Relaxed structures from a DFT study of S on Se's site in free-standing monolayer SnSe (puckered)

They can include metastable forms and reference structures, such as a clean host or a free molecule. Learned potentials proposed many of the starting structures, and made any amorphous part.

A slab (SSe49Sn50, charge -2), relaxed in r2SCAN+rVV10:
100
Lattice="20.8404 0 0 0 22.4615 0 0 0 19" pbc="T T F"
Sn 8.377 13.507 7.65
Sn 12.492 17.962 7.647
Sn 4.192 13.511 7.702
Sn 12.511 13.51 7.674
Sn 16.663 13.509 7.714
Sn 20.838 13.529 7.738
Sn 8.329 18.001 7.692
Sn 16.647 18.022 7.707
Sn 4.22 9.035 7.789
Sn 8.359 8.977 7.806
Sn 12.527 8.955 7.84
Se 10.39 16.064 7.847
Sn 4.162 18.053 7.755
Sn 20.833 18.052 7.783
Sn 8.311 0.087 7.895
Sn 12.491 0.055 7.88
Sn 0.023 9.017 7.884
Sn 16.69 8.976 7.883
Se 10.419 11.605 7.928
Se 6.234 16.149 7.909
Se 14.547 16.07 7.869
Se 18.757 16.15 7.942
Sn 16.633 22.433 7.904
Sn 20.778 0 8.027
Sn 4.121 0.087 8.024
Sn 20.833 4.39 7.998
Sn 8.282 4.515 8.002
Sn 12.568 4.511 8.009
Se 6.265 11.639 7.954
Se 14.613 11.606 7.971
Se 2.083 11.657 7.992
Se 18.762 11.652 8.013
Se 2.092 16.156 7.96
Se 14.514 20.575 7.985
Se 6.248 20.665 8.044
Se 10.398 20.682 8.024
Sn 4.037 4.452 8.128
Se 6.251 7.127 8.124
Se 10.439 7.088 8.141
Se 18.682 20.515 8.063
Se 2.072 20.617 8.131
Se 10.424 2.684 8.2
Sn 16.821 4.423 8.189
Se 14.625 7.103 8.195
Se 2.132 7.222 8.185
Se 6.183 2.658 8.3
Se 14.663 2.651 8.299
Se 18.789 7.144 8.255
Se 1.964 2.604 8.715
Se 18.879 2.608 8.718
Se 4.187 13.917 10.349
Se 8.338 13.911 10.294
Se 12.49 13.888 10.309
Se 8.336 18.308 10.335
Se 12.45 18.267 10.289
Se 16.579 18.251 10.346
Se 4.215 9.517 10.432
Se 8.361 9.462 10.435
Se 0.001 13.938 10.388
Se 16.659 13.933 10.356
Se 0.002 18.307 10.449
Se 4.189 18.355 10.415
Se 0.017 9.521 10.517
Se 12.501 9.473 10.464
Se 16.68 9.472 10.521
Sn 10.439 15.826 10.534
S 20.677 22.267 10.549
Se 16.567 0.097 10.553
Se 8.344 0.377 10.573
Se 12.48 0.354 10.559
Se 8.337 4.933 10.646
Se 0.107 5.205 10.597
Sn 6.318 11.372 10.629
Sn 10.431 11.366 10.608
Sn 14.56 11.367 10.645
Sn 2.098 15.806 10.62
Sn 6.284 15.798 10.576
Sn 18.735 15.831 10.609
Sn 14.59 15.852 10.557
Se 4.211 0.21 10.677
Se 12.517 4.914 10.659
Se 4.183 5.031 10.727
Sn 2.128 11.384 10.665
Sn 18.759 11.378 10.686
Sn 10.413 20.112 10.658
Sn 6.159 20.335 10.716
Sn 14.67 20.253 10.669
Sn 10.421 2.243 10.841
Se 16.689 4.993 10.801
Sn 10.425 6.781 10.816
Sn 6.273 6.856 10.806
Sn 2.059 20.225 10.786
Sn 18.819 20.309 10.771
Sn 6.163 2.129 10.938
Sn 14.668 2.062 10.917
Sn 14.588 6.807 10.876
Sn 18.691 6.94 10.922
Sn 2.204 7.009 10.867
Sn 19.44 1.996 11.315
Sn 1.457 2.817 11.353

A slab (SSe49Sn50, charge -2), relaxed in r2SCAN+rVV10:
100
Lattice="20.8404 0 0 0 22.4615 0 0 0 19" pbc="T T F"
Sn 4.214 13.507 7.845
Sn 8.387 13.524 7.841
Sn 12.458 13.524 7.84
Sn 16.632 13.506 7.844
Sn 8.345 18.002 7.832
Sn 12.501 18.003 7.832
Sn 4.214 9.029 7.946
Sn 16.63 9.029 7.944
Sn 0.003 13.52 7.852
Sn 0.003 18.011 7.866
Sn 4.195 18.022 7.854
Sn 16.651 18.025 7.856
Sn 0.004 -0.001 8.029
Sn 4.187 0.018 8.018
Sn 16.662 0.023 8.024
Sn 8.34 0.058 7.988
Sn 12.506 0.059 7.989
Sn 0.005 4.505 8.045
Sn 0.002 9.037 7.953
Sn 8.334 8.963 7.984
Sn 12.511 8.962 7.983
Se 6.266 16.116 8.044
Se 10.424 16.07 8.017
Se 14.581 16.119 8.045
Sn 8.291 4.517 8.1
Sn 12.555 4.516 8.101
Se 6.282 11.63 8.11
Se 10.423 11.591 8.112
Se 14.564 11.63 8.109
Se 2.097 11.656 8.11
Se 18.749 11.656 8.109
Se 2.101 16.132 8.06
Se 18.745 16.133 8.06
Se 2.104 20.577 8.148
Se 6.295 20.592 8.108
Se 14.553 20.596 8.11
Se 18.744 20.58 8.15
Sn 4.069 4.464 8.181
Sn 16.777 4.463 8.181
Se 10.423 20.662 8.151
Se 6.193 2.646 8.344
Se 14.653 2.646 8.345
Se 10.423 2.669 8.288
Se 6.233 7.1 8.282
Se 10.423 7.078 8.265
Se 14.613 7.099 8.281
Se 2.109 7.212 8.257
Se 18.735 7.212 8.255
Se 1.97 2.629 8.549
Se 18.88 2.628 8.547
Se 0.002 13.919 10.504
Se 4.188 13.912 10.493
Se 8.352 13.916 10.486
Se 12.495 13.916 10.485
Se 16.657 13.912 10.492
Se 0.003 18.295 10.527
Se 4.183 18.338 10.508
Se 8.352 18.313 10.476
Se 12.494 18.313 10.476
Se 16.664 18.34 10.51
Se 8.346 9.428 10.618
Se 12.5 9.427 10.617
Se 0.002 9.501 10.597
Se 4.195 9.483 10.592
Se 16.649 9.484 10.59
S 0.007 22.421 10.577
Se 4.213 0.175 10.669
Se 16.634 0.177 10.675
Se 8.336 0.37 10.662
Se 12.509 0.371 10.662
Se -0.001 5.15 10.676
Sn 2.098 15.802 10.725
Sn 6.277 15.803 10.718
Sn 14.568 15.803 10.718
Sn 18.747 15.802 10.724
Sn 10.423 15.851 10.702
Se 4.107 4.934 10.811
Se 8.317 4.893 10.754
Se 12.529 4.894 10.754
Se 16.739 4.933 10.811
Sn 6.289 11.344 10.782
Sn 10.424 11.305 10.787
Sn 14.556 11.345 10.781
Sn 2.107 11.361 10.782
Sn 18.737 11.361 10.78
Sn 10.423 20.132 10.795
Sn 2.044 20.249 10.82
Sn 18.802 20.25 10.82
Sn 6.152 20.321 10.791
Sn 14.694 20.323 10.792
Sn 10.423 2.236 10.931
Sn 10.423 6.746 10.933
Sn 2.104 6.934 10.933
Sn 18.739 6.936 10.932
Sn 6.155 2.127 10.978
Sn 14.69 2.128 10.98
Sn 6.201 6.762 10.955
Sn 14.645 6.762 10.954
Sn 1.509 2.205 11.168
Sn 19.346 2.216 11.168

A slab (SSe49Sn50, charge -2, net moment 2 μB), relaxed in r2SCAN+rVV10:
100
Lattice="20.8404 0 0 0 22.4615 0 0 0 19" pbc="T T F"
Sn 0.006 0.056 8.031
Sn 0.005 4.546 8.047
Sn 4.169 0.042 8.057
Sn 16.682 0.044 8.056
Sn 8.339 0.056 8.087
Sn 12.51 0.056 8.086
Sn 4.17 4.54 8.08
Sn 8.34 4.538 8.092
Sn 12.508 4.539 8.093
Sn 16.68 4.539 8.081
Sn 0.004 9.034 8.087
Sn 4.178 9.031 8.09
Sn 8.339 9.023 8.1
Sn 12.51 9.022 8.1
Sn 16.67 9.031 8.09
Sn 0.003 13.518 8.086
Sn 4.178 13.52 8.09
Sn 8.347 13.524 8.098
Sn 12.502 13.524 8.099
Sn 16.669 13.52 8.092
Sn 0.003 18.001 8.062
Sn 4.171 18.017 8.085
Sn 8.34 18.027 8.093
Sn 12.509 18.029 8.094
Sn 16.678 18.019 8.085
Se 2.081 2.638 8.255
Se 6.252 2.629 8.286
Se 10.423 2.628 8.296
Se 14.596 2.629 8.284
Se 18.771 2.638 8.257
Se 2.094 7.132 8.288
Se 6.256 7.115 8.303
Se 10.424 7.113 8.303
Se 14.593 7.114 8.303
Se 18.754 7.133 8.287
Se 2.092 11.613 8.293
Se 6.269 11.617 8.302
Se 10.425 11.614 8.308
Se 14.58 11.617 8.304
Se 18.755 11.614 8.294
Se 2.092 16.099 8.285
Se 6.255 16.118 8.302
Se 10.425 16.124 8.305
Se 14.595 16.12 8.304
Se 18.755 16.1 8.286
Se 2.079 20.607 8.278
Se 6.25 20.605 8.288
Se 10.424 20.611 8.296
Se 14.599 20.607 8.287
Se 18.772 20.608 8.277
S 0.009 0.429 10.56
Se 4.144 0.381 10.719
Se 8.329 0.388 10.75
Se 12.518 0.389 10.75
Se 16.708 0.382 10.717
Se 0.003 4.885 10.711
Se 4.158 4.859 10.743
Se 16.689 4.859 10.743
Se 0.004 9.371 10.748
Se 0.004 13.86 10.746
Se 0.005 18.342 10.721
Se 4.149 18.374 10.748
Se 16.701 18.377 10.748
Se 8.333 4.865 10.757
Se 12.514 4.865 10.757
Se 4.176 9.373 10.751
Se 8.341 9.362 10.76
Se 12.507 9.361 10.761
Se 16.671 9.372 10.752
Se 4.175 13.862 10.751
Se 8.343 13.874 10.76
Se 12.506 13.874 10.761
Se 16.673 13.863 10.753
Se 8.331 18.371 10.755
Se 12.518 18.373 10.756
Sn 2.003 2.219 10.907
Sn 18.86 2.214 10.909
Sn 6.235 2.295 10.946
Sn 14.618 2.295 10.944
Sn 2.083 6.777 10.95
Sn 18.765 6.778 10.949
Sn 2.085 15.77 10.949
Sn 2.074 20.266 10.939
Sn 14.602 20.278 10.949
Sn 18.777 20.268 10.938
Sn 10.425 2.29 10.957
Sn 6.238 6.765 10.964
Sn 10.425 6.773 10.964
Sn 14.611 6.766 10.965
Sn 2.088 11.277 10.957
Sn 6.256 11.275 10.964
Sn 10.424 11.264 10.969
Sn 14.591 11.274 10.966
Sn 18.759 11.278 10.957
Sn 6.257 15.769 10.962
Sn 10.424 15.781 10.965
Sn 14.591 15.769 10.963
Sn 18.762 15.77 10.95
Sn 6.248 20.274 10.95
Sn 10.425 20.274 10.956

A slab (SSe49Sn50, charge -2), relaxed in HSE06:
100
Lattice="20.9809 0 0 0 22.5508 0 0 0 19" pbc="T T F"
Sn 0 13.572 7.881
Sn 4.237 13.556 7.873
Sn 8.439 13.569 7.866
Sn 12.544 13.569 7.867
Sn 16.745 13.557 7.873
Sn 0 18.081 7.902
Sn 4.217 18.091 7.896
Sn 8.398 18.056 7.864
Sn 12.584 18.058 7.865
Sn 16.764 18.091 7.893
Sn 8.394 0.041 8.018
Sn 12.587 0.042 8.019
Sn 8.39 8.992 8.003
Sn 12.593 8.992 8.003
Sn 0.001 9.074 7.976
Sn 4.242 9.062 7.97
Sn 16.74 9.063 7.969
Se 10.491 16.119 7.971
Se 2.109 16.194 8.026
Se 6.299 16.172 8.006
Se 14.683 16.173 8.006
Se 18.871 16.194 8.024
Sn 4.218 0.006 8.055
Sn 16.764 0.011 8.059
Sn 0.001 4.537 8.068
Sn 8.343 4.521 8.124
Sn 12.638 4.522 8.124
Se 10.492 11.635 8.068
Se 2.105 11.698 8.066
Se 6.318 11.671 8.062
Se 14.664 11.672 8.063
Se 18.876 11.697 8.065
Se 2.117 20.652 8.113
Se 6.336 20.664 8.078
Se 10.491 20.73 8.115
Se 14.646 20.667 8.078
Se 18.865 20.655 8.11
Sn 0 22.541 8.066
Se 10.491 2.669 8.25
Sn 4.093 4.475 8.205
Sn 16.889 4.476 8.205
Se 6.278 7.126 8.239
Se 10.492 7.101 8.223
Se 14.705 7.126 8.239
Se 2.125 7.24 8.208
Se 18.857 7.241 8.206
Se 6.231 2.645 8.308
Se 14.751 2.646 8.308
Se 1.97 2.645 8.512
Se 19.012 2.645 8.511
Se 0 13.969 10.533
Se 4.21 13.956 10.521
Se 8.4 13.955 10.51
Se 12.582 13.956 10.51
Se 16.772 13.956 10.521
Se 8.419 18.349 10.506
Se 4.209 18.4 10.548
Se 12.563 18.351 10.507
Se 16.772 18.402 10.545
Se 0 9.535 10.62
Se 4.223 9.521 10.614
Se 8.402 9.465 10.635
Se 12.581 9.464 10.635
Se 16.759 9.522 10.614
Se 20.979 18.365 10.563
S 0.002 22.485 10.605
Se 4.272 0.146 10.704
Se 16.712 0.146 10.707
Se 8.398 0.36 10.69
Se 12.585 0.36 10.691
Se -0.001 5.19 10.698
Sn 10.491 11.348 10.741
Sn 2.122 11.401 10.736
Sn 6.332 11.387 10.733
Sn 14.65 11.386 10.734
Sn 18.86 11.401 10.736
Sn 2.112 15.856 10.688
Sn 6.32 15.853 10.677
Sn 10.49 15.907 10.656
Sn 14.66 15.851 10.677
Sn 18.872 15.856 10.686
Se 8.375 4.91 10.774
Se 12.608 4.91 10.775
Se 4.141 4.967 10.827
Se 16.843 4.967 10.827
Sn 10.49 20.185 10.758
Sn 2.054 20.326 10.782
Sn 18.92 20.321 10.78
Sn 6.186 20.398 10.762
Sn 14.793 20.401 10.761
Sn 6.207 2.119 10.943
Sn 14.775 2.12 10.943
Sn 10.491 2.239 10.893
Sn 6.246 6.788 10.911
Sn 10.492 6.769 10.891
Sn 14.737 6.788 10.912
Sn 2.119 6.969 10.885
Sn 18.864 6.971 10.884
Sn 1.494 2.22 11.136
Sn 19.491 2.229 11.135

A slab (SSe49Sn50, charge -2), relaxed in HSE06:
100
Lattice="20.9809 0 0 0 22.5508 0 0 0 19" pbc="T T F"
Sn 8.421 13.549 7.672
Sn 4.21 13.555 7.725
Sn 12.584 13.554 7.697
Sn 16.766 13.551 7.738
Sn 12.569 18.011 7.68
Sn 8.381 18.053 7.724
Sn 8.406 9.001 7.819
Sn 12.595 8.983 7.85
Sn 4.242 9.062 7.808
Sn 20.97 13.573 7.762
Se 10.453 16.109 7.8
Se 14.638 16.118 7.823
Sn 4.183 18.113 7.792
Sn 16.752 18.083 7.75
Sn 20.964 18.115 7.824
Sn 12.568 0.033 7.909
Sn 8.365 0.066 7.923
Sn 0.014 9.046 7.901
Sn 16.783 9.009 7.895
Se 10.477 11.642 7.875
Se 14.705 11.641 7.919
Se 2.088 11.693 7.938
Se 6.294 11.676 7.896
Se 2.099 16.212 7.92
Se 6.265 16.201 7.864
Se 18.879 16.205 7.903
Sn 20.968 4.419 8.014
Sn 8.329 4.516 8.019
Sn 12.646 4.511 8.029
Se 18.882 11.686 7.961
Se 14.605 20.642 7.959
Se 18.803 20.587 8.031
Se 6.289 20.727 8.011
Se 10.462 20.744 7.986
Sn 16.731 22.504 7.958
Sn 4.155 0.064 8.06
Se 6.29 7.144 8.076
Se 10.5 7.103 8.09
Se 14.705 7.126 8.142
Se 2.14 7.242 8.132
Se 2.084 20.686 8.101
Sn 20.915 22.532 8.07
Se 10.486 2.677 8.155
Sn 16.923 4.434 8.206
Sn 4.061 4.467 8.152
Se 18.897 7.167 8.196
Se 14.756 2.644 8.264
Se 6.217 2.65 8.26
Se 1.967 2.623 8.689
Se 19.007 2.622 8.687
Se 8.381 13.945 10.316
Se 12.565 13.919 10.332
Se 12.514 18.301 10.323
Se 4.238 9.546 10.45
Se 8.408 9.491 10.446
Se 4.206 13.954 10.374
Se 16.768 13.969 10.381
Se 20.975 13.976 10.412
Se 8.399 18.342 10.366
Se 16.667 18.291 10.387
Se 0.009 9.548 10.533
Se 12.572 9.503 10.473
Se 16.78 9.5 10.534
Sn 6.321 15.837 10.529
Sn 10.501 15.873 10.487
Sn 14.682 15.896 10.508
Se 0.001 18.364 10.49
Se 4.216 18.407 10.453
Se 16.641 0.06 10.605
Se 12.549 0.338 10.586
Se 8.401 0.36 10.599
Se 0.099 5.239 10.61
Sn 2.133 11.415 10.611
Sn 6.352 11.405 10.57
Sn 10.49 11.399 10.554
Sn 14.64 11.402 10.59
Sn 18.876 11.407 10.633
Sn 2.103 15.85 10.576
Sn 18.853 15.874 10.566
Sn 10.477 20.163 10.619
Sn 14.758 20.315 10.643
S 20.797 22.325 10.582
Se 4.277 0.165 10.71
Se 8.388 4.942 10.659
Se 12.586 4.926 10.674
Se 4.209 5.055 10.745
Sn 6.198 20.406 10.685
Sn 18.945 20.379 10.736
Sn 10.485 2.244 10.798
Se 16.776 5.03 10.807
Sn 10.484 6.797 10.765
Sn 14.665 6.837 10.823
Sn 6.307 6.872 10.758
Sn 2.211 7.034 10.815
Sn 2.079 20.279 10.753
Sn 6.213 2.117 10.898
Sn 14.745 2.052 10.884
Sn 18.788 6.978 10.862
Sn 19.578 1.999 11.286
Sn 1.441 2.852 11.328

A slab (SSe49Sn50, charge -1, net moment 1 μB), relaxed in HSE06:
100
Lattice="20.9809 0 0 0 22.5508 0 0 0 19" pbc="T T F"
Sn 20.977 0.027 8.018
Sn 20.977 4.535 8.04
Sn 4.212 0.019 8.067
Sn 8.396 0.047 8.118
Sn 12.564 0.045 8.117
Sn 16.757 0.016 8.071
Sn 4.217 4.54 8.083
Sn 16.755 4.534 8.081
Sn 8.398 4.554 8.122
Sn 12.563 4.552 8.12
Sn 16.747 9.049 8.104
Sn 20.977 9.045 8.086
Sn 4.223 9.054 8.108
Sn 8.399 9.065 8.144
Sn 12.565 9.062 8.141
Sn 20.977 13.546 8.098
Sn 4.22 13.56 8.121
Sn 12.562 13.58 8.149
Sn 16.75 13.557 8.117
Sn 20.976 18.043 8.073
Sn 4.209 18.071 8.108
Sn 8.399 18.094 8.141
Sn 12.564 18.092 8.139
Sn 16.76 18.067 8.105
Se 2.095 2.661 8.203
Se 18.877 2.662 8.204
Se 2.104 7.176 8.243
Se 18.867 7.176 8.242
Sn 8.402 13.583 8.152
Se 2.087 20.699 8.236
Se 18.882 20.702 8.24
Se 6.296 2.64 8.261
Se 10.482 2.631 8.284
Se 14.671 2.643 8.26
Se 10.482 7.143 8.301
Se 6.302 7.152 8.289
Se 14.665 7.153 8.285
Se 2.104 11.678 8.267
Se 6.309 11.665 8.302
Se 10.482 11.664 8.322
Se 14.659 11.667 8.298
Se 18.866 11.679 8.265
Se 2.103 16.177 8.265
Se 6.293 16.183 8.304
Se 10.483 16.173 8.316
Se 14.674 16.185 8.302
Se 18.866 16.178 8.262
Se 6.297 20.679 8.272
Se 10.482 20.677 8.292
Se 14.67 20.683 8.27
S 20.974 0.441 10.542
Se 4.149 0.385 10.725
Se 16.816 0.386 10.729
Se 4.167 4.882 10.746
Se 16.801 4.878 10.744
Se 20.975 4.888 10.707
Se 20.972 18.417 10.73
Se 8.37 0.405 10.779
Se 12.597 0.404 10.778
Se 8.374 4.898 10.786
Se 12.594 4.897 10.784
Se 4.178 9.406 10.772
Se 8.382 9.416 10.807
Se 12.589 9.413 10.803
Se 16.789 9.401 10.768
Se 20.973 9.396 10.751
Se 4.177 13.92 10.783
Se 8.378 13.945 10.815
Se 12.592 13.943 10.812
Se 16.789 13.917 10.779
Se 20.973 13.909 10.762
Se 4.152 18.46 10.77
Se 8.372 18.459 10.8
Se 12.596 18.458 10.799
Se 16.813 18.457 10.767
Sn 1.983 2.236 10.856
Sn 18.985 2.237 10.856
Sn 6.239 2.278 10.922
Sn 10.486 2.269 10.948
Sn 14.728 2.284 10.921
Sn 2.073 6.798 10.902
Sn 6.251 6.768 10.949
Sn 14.719 6.771 10.945
Sn 18.889 6.798 10.901
Sn 2.071 11.315 10.928
Sn 18.889 11.317 10.926
Sn 2.068 15.833 10.928
Sn 18.893 15.835 10.926
Sn 6.256 20.344 10.938
Sn 14.713 20.346 10.935
Sn 2.061 20.353 10.898
Sn 18.902 20.353 10.902
Sn 10.486 6.765 10.962
Sn 6.262 11.294 10.963
Sn 10.489 11.28 10.982
Sn 14.709 11.296 10.958
Sn 6.262 15.811 10.964
Sn 10.488 15.817 10.978
Sn 14.708 15.815 10.961
Sn 10.485 20.326 10.957

A slab (SSe49Sn50), relaxed in rev-vdW-DF2:
100
Lattice="21.3365 0 0 0 21.9672 0 0 0 19" pbc="T T F"
Sn 0.001 0.094 8.035
Sn 4.265 0.081 8.084
Sn 8.535 0.088 8.113
Sn 12.802 0.088 8.113
Sn 17.072 0.081 8.084
Sn 0 4.485 8.072
Sn 4.264 4.476 8.102
Sn 8.533 4.478 8.117
Sn 12.804 4.478 8.118
Sn 17.073 4.477 8.104
Sn 0 8.877 8.112
Sn 4.27 8.874 8.119
Sn 8.533 8.868 8.131
Sn 12.804 8.869 8.132
Sn 17.067 8.875 8.12
Sn -0.001 13.264 8.119
Sn 4.271 13.267 8.125
Sn 8.537 13.269 8.135
Sn 12.8 13.269 8.135
Sn 17.065 13.267 8.125
Sn 0 17.653 8.096
Sn 4.262 17.664 8.116
Sn 8.533 17.665 8.127
Sn 12.803 17.665 8.127
Sn 17.075 17.664 8.116
Se 2.132 2.547 8.181
Se 6.399 2.542 8.215
Se 10.668 2.545 8.227
Se 14.937 2.542 8.216
Se 19.205 2.548 8.182
Se 2.136 6.943 8.216
Se 6.402 6.938 8.238
Se 10.668 6.935 8.239
Se 14.935 6.938 8.239
Se 19.201 6.943 8.216
Se 2.137 11.333 8.233
Se 6.407 11.333 8.243
Se 14.929 11.333 8.243
Se 19.2 11.333 8.233
Se 2.136 15.721 8.226
Se 6.394 15.735 8.247
Se 10.669 15.73 8.245
Se 14.943 15.735 8.247
Se 19.2 15.72 8.226
Se 2.123 20.123 8.211
Se 6.4 20.118 8.221
Se 10.668 20.119 8.231
Se 14.937 20.118 8.221
Se 19.214 20.123 8.21
Se 10.668 11.339 8.255
S 0 0.4 10.608
Se 4.248 0.344 10.795
Se 17.089 0.344 10.795
Se 8.528 0.351 10.825
Se 12.808 0.351 10.825
Se 0 4.733 10.789
Se 4.252 4.722 10.814
Se 8.528 4.732 10.831
Se 12.808 4.732 10.832
Se 17.084 4.723 10.816
Se 0 9.134 10.826
Se 4.266 9.131 10.833
Se 8.535 9.131 10.844
Se 12.8 9.131 10.844
Se 17.071 9.131 10.834
Se 0 13.53 10.831
Se 4.267 13.532 10.838
Se 8.531 13.54 10.849
Se 12.806 13.54 10.849
Se 17.069 13.532 10.838
Se 0 17.92 10.805
Se 8.528 17.934 10.839
Se 12.808 17.934 10.839
Se 4.238 17.951 10.829
Se 17.099 17.952 10.829
Sn 2.046 2.214 10.886
Sn 19.291 2.215 10.887
Sn 6.382 2.282 10.927
Sn 10.668 2.281 10.94
Sn 14.955 2.281 10.928
Sn 2.132 6.662 10.927
Sn 6.383 6.655 10.949
Sn 19.204 6.663 10.927
Sn 2.132 11.066 10.946
Sn 19.205 11.066 10.946
Sn 2.13 15.467 10.941
Sn 19.207 15.467 10.94
Sn 2.121 19.875 10.923
Sn 6.391 19.872 10.936
Sn 10.668 19.865 10.946
Sn 14.946 19.873 10.935
Sn 19.217 19.876 10.922
Sn 10.668 6.665 10.95
Sn 14.953 6.656 10.95
Sn 6.399 11.064 10.955
Sn 10.668 11.057 10.965
Sn 14.938 11.064 10.955
Sn 6.402 15.463 10.958
Sn 10.668 15.475 10.957
Sn 14.935 15.463 10.957

A slab (SSe49Sn50, charge -2), relaxed in rev-vdW-DF2:
100
Lattice="21.3365 0 0 0 21.9672 0 0 0 19" pbc="T T F"
Sn 0 0.067 8.036
Sn 4.305 0.09 8.099
Sn 8.56 0.123 8.133
Sn 12.777 0.123 8.133
Sn 17.033 0.09 8.099
Se 2.137 2.527 8.148
Se 19.2 2.527 8.148
Sn 0 4.477 8.087
Sn 4.296 4.481 8.126
Sn 8.559 4.52 8.148
Sn 12.779 4.52 8.148
Sn 17.041 4.482 8.126
Sn 0 8.862 8.142
Sn 0 13.248 8.148
Sn 0 17.628 8.111
Sn 4.303 17.664 8.135
Sn 17.035 17.664 8.136
Se 6.419 2.502 8.187
Se 10.669 2.49 8.202
Se 14.918 2.502 8.187
Se 2.15 6.924 8.194
Se 6.416 6.895 8.228
Se 10.669 6.89 8.232
Se 14.921 6.895 8.228
Se 19.187 6.924 8.194
Sn 4.309 8.885 8.155
Sn 8.55 8.909 8.177
Sn 12.787 8.909 8.177
Sn 17.028 8.886 8.155
Se 2.142 11.306 8.221
Se 6.426 11.294 8.24
Se 14.912 11.294 8.24
Se 19.195 11.306 8.221
Sn 4.304 13.27 8.162
Sn 8.566 13.308 8.181
Sn 12.771 13.308 8.181
Sn 17.033 13.27 8.162
Se 2.148 15.694 8.203
Se 6.408 15.682 8.232
Se 10.669 15.674 8.234
Se 14.929 15.681 8.232
Se 19.19 15.694 8.203
Sn 8.551 17.7 8.157
Sn 12.786 17.7 8.157
Se 2.136 20.097 8.166
Se 6.416 20.073 8.19
Se 10.669 20.057 8.206
Se 14.921 20.073 8.19
Se 19.201 20.097 8.166
Se 10.669 11.278 8.258
S 0 0.329 10.609
Se 4.233 0.306 10.804
Se 8.524 0.323 10.84
Se 12.813 0.323 10.84
Se 17.104 0.306 10.804
Sn 2.016 2.25 10.847
Sn 19.321 2.25 10.847
Se 0 4.683 10.8
Se 4.235 4.668 10.834
Se 17.102 4.668 10.834
Se 0 17.872 10.815
Se 4.217 17.917 10.841
Se 17.12 17.918 10.842
Sn 6.355 2.286 10.894
Sn 10.668 2.265 10.912
Sn 14.982 2.285 10.894
Se 8.519 4.705 10.858
Se 12.818 4.705 10.858
Sn 10.668 6.645 10.937
Sn 2.112 6.701 10.899
Sn 6.339 6.652 10.934
Sn 14.998 6.652 10.934
Sn 19.225 6.701 10.899
Se 0 9.072 10.853
Se 4.25 9.085 10.866
Se 8.525 9.103 10.887
Se 12.812 9.104 10.888
Se 17.087 9.085 10.866
Sn 2.107 11.103 10.928
Sn 6.363 11.07 10.945
Sn 14.974 11.07 10.945
Sn 19.23 11.103 10.928
Se 0 13.473 10.859
Se 4.249 13.489 10.869
Se 8.521 13.52 10.891
Se 12.816 13.52 10.891
Se 17.089 13.489 10.869
Sn 2.108 15.506 10.913
Sn 6.368 15.47 10.939
Sn 10.668 15.466 10.943
Sn 14.969 15.47 10.939
Sn 19.23 15.506 10.913
Se 8.515 17.91 10.863
Se 12.822 17.91 10.863
Sn 10.668 19.85 10.918
Sn 2.089 19.919 10.874
Sn 6.35 19.88 10.901
Sn 14.987 19.88 10.901
Sn 19.248 19.919 10.874
Sn 10.669 11.033 10.964
